Relaxed surfaces of ZrW2O8 (P-3m1)

Miller indices refer to the conventional cell with roughly a = 5.9 Å, c = 6.1 Å. A slab's termination, or an adsorbate's site, needn't be the most stable one. Unless it was free, the lattice is the bulk crystal's, which may come from another functional.

A (0001) slab (16 O, 4 W and 2 Zr atoms), relaxed in r2SCAN+rVV10:
22
Lattice="5.9317 0 0 -2.9659 5.137 0 0 0 27.9787" pbc="T T F"
O 2.966 1.712 7.703
W 2.966 1.712 9.4
O 1.483 0.856 9.969
O 4.449 0.856 9.969
O 2.966 3.425 9.969
Zr 0 0 11.136
O 0 1.726 12.31
O -1.471 4.274 12.31
O 1.471 4.274 12.31
W 0 3.425 12.889
O 2.966 1.712 13.367
O 0 3.425 14.611
W 2.966 1.712 15.09
O 1.495 0.863 15.669
O 4.437 0.863 15.669
O 2.966 3.411 15.669
Zr 0 0 16.843
O 0 1.712 18.009
O -1.483 4.281 18.009
O 1.483 4.281 18.009
W 0 3.425 18.579
O 0 3.425 20.275

A (0001) slab (24 O, 6 W and 3 Zr atoms), relaxed in r2SCAN+rVV10 with the first 13 atoms held:
33
Lattice="5.9317 0 0 -2.9659 5.137 0 0 0 33.9501" pbc="T T F"
O 2.966 1.712 13.471
O 0 3.425 14.507
W 2.966 1.712 15.207
O 1.486 0.858 15.793
O 4.446 0.858 15.793
O 2.966 3.422 15.793
Zr 0 0 16.975
O 0 1.715 18.157
O -1.48 4.279 18.157
O 1.48 4.279 18.157
W 0 3.425 18.743
O 2.966 1.712 19.443
O 0 3.425 20.479
O 2.966 1.712 7.593
W 2.966 1.712 9.29
O 1.484 0.857 9.863
O 4.448 0.857 9.863
O 2.966 3.424 9.863
Zr 0 0 11.032
O 0 1.727 12.202
O -1.47 4.273 12.202
O 1.47 4.273 12.202
W 0 3.425 12.787
W 2.966 1.712 21.163
O 1.496 0.864 21.748
O 4.436 0.864 21.748
O 2.966 3.41 21.748
Zr 0 0 22.918
O 0 1.713 24.087
O -1.482 4.281 24.087
O 1.482 4.281 24.087
W 0 3.425 24.661
O 0 3.425 26.357
